Relaxed surfaces of RhGeNi (P-62m)

Miller indices refer to the conventional cell with roughly a = 6.1 Å, c = 3.7 Å. A slab's termination, or an adsorbate's site, needn't be the most stable one. Unless it was free, the lattice is the bulk crystal's, which may come from another functional.

A (11-21) slab with C added as an adsorbate (CGe12Ni12Rh12), relaxed in RPBE with the first 20 atoms held:
37
Lattice="7.1825 0 0 -0.6436 7.1536 0 0 0 22.6584" pbc="T T F"
Ge 5.635 3.432 5.921
Ge 2.914 5.92 5.921
Rh 4.174 1.181 6.322
Rh 0.802 4.263 6.322
Ni 6.888 1.503 6.472
Ni 0.88 6.995 6.472
Rh 5.435 5.945 6.812
Ge 1.957 2.141 6.968
Ni 3.586 3.924 7.024
Ge 5.556 0.84 8.293
Ge 0.339 5.609 8.293
Rh 6.081 3.413 8.501
Rh 2.855 6.363 8.501
Ni 3.593 1.987 8.88
Ni 1.658 3.756 8.88
Rh 0.89 0.973 9.063
Ge 3.93 4.3 9.479
Ni 5.558 6.08 9.492
Ge 2.948 0.606 10.666
Ge 0.339 2.99 10.666
Rh 5.466 1.4 10.857
Rh 0.875 5.571 10.879
Ni 5.549 4.131 11.348
Ni 3.611 5.881 11.252
Rh 2.861 3.105 11.405
Ge 5.909 6.514 11.793
Ni 0.984 1.085 11.911
Rh 3.401 0.535 13.121
Ge 4.899 2.655 13.127
Ge 2.313 5.157 13.129
Rh 0.355 3.459 13.267
Ni 6.236 0.835 13.666
Rh 4.746 5.449 13.744
Ni 0.257 6.133 13.757
Ni 2.882 3.105 14.116
C 6.379 4.658 14.135
Ge 1.335 1.326 14.327

A (11-21) slab with C added as an adsorbate (CGe12Ni12Rh12), relaxed in RPBE with the first 20 atoms held:
37
Lattice="7.1825 0 0 -0.6436 7.1536 0 0 0 22.6584" pbc="T T F"
Ge 5.635 3.432 5.921
Ge 2.914 5.92 5.921
Rh 4.174 1.181 6.322
Rh 0.802 4.263 6.322
Ni 6.888 1.503 6.472
Ni 0.88 6.995 6.472
Rh 5.435 5.945 6.812
Ge 1.957 2.141 6.968
Ni 3.586 3.924 7.024
Ge 5.556 0.84 8.293
Ge 0.339 5.609 8.293
Rh 6.081 3.413 8.501
Rh 2.855 6.363 8.501
Ni 3.593 1.987 8.88
Ni 1.658 3.756 8.88
Rh 0.89 0.973 9.063
Ge 3.93 4.3 9.479
Ni 5.558 6.08 9.492
Ge 2.948 0.606 10.666
Ge 0.339 2.99 10.666
Rh 5.452 1.378 10.918
Rh 0.884 5.554 10.918
Ni 5.526 4.111 11.274
Ni 3.6 5.873 11.274
Rh 2.871 3.14 11.453
Ge 5.915 6.471 11.777
Ni 0.97 1.061 11.882
Rh 3.421 0.569 13.117
Rh 0.261 3.458 13.117
Ge 4.973 2.691 13.204
Ge 2.235 5.194 13.204
Rh 4.769 5.218 13.652
Ni 6.26 0.788 13.806
Ni 0.224 6.305 13.806
Ge 1.378 1.508 14.221
Ni 2.927 3.202 14.173
C 5.78 6.324 14.676

A (11-21) slab with C added as an adsorbate (CGe12Ni12Rh12), relaxed in RPBE with the first 20 atoms held:
37
Lattice="7.1825 0 0 -0.6436 7.1536 0 0 0 22.6584" pbc="T T F"
Ge 1.313 1.436 5.935
Ni 2.883 3.154 6.079
Ni 6.224 0.831 6.493
Rh 4.815 5.267 6.516
Ni 0.27 6.273 6.493
Ge 5.01 2.771 6.944
Ge 2.311 5.238 6.944
Rh 3.486 0.595 7.042
Rh 0.28 3.526 7.042
Ni 0.984 1.077 8.293
Ge 5.895 6.45 8.306
Rh 2.855 3.123 8.722
Ni 5.558 4.137 8.906
Ni 3.623 5.906 8.906
Rh 5.463 1.359 9.284
Rh 0.864 5.563 9.284
Ge 2.948 0.606 9.492
Ge 0.339 2.99 9.492
Ge 3.93 4.3 10.679
Ni 5.558 6.08 10.666
Rh 0.914 1 11.156
Ni 3.569 2.007 11.272
Ni 1.679 3.734 11.272
Rh 6.074 3.413 11.653
Rh 2.855 6.355 11.653
Ge 5.603 0.899 11.793
Ge 0.393 5.661 11.793
Ni 3.606 3.945 13.135
Ge 1.995 2.183 13.195
Rh 5.492 6.009 13.538
Rh 4.193 1.173 13.777
Ni 6.925 1.549 13.787
Rh 0.792 4.281 13.777
Ni 0.922 7.036 13.787
Ge 5.628 3.459 14.229
Ge 2.941 5.915 14.229
C 6.504 7.116 14.624
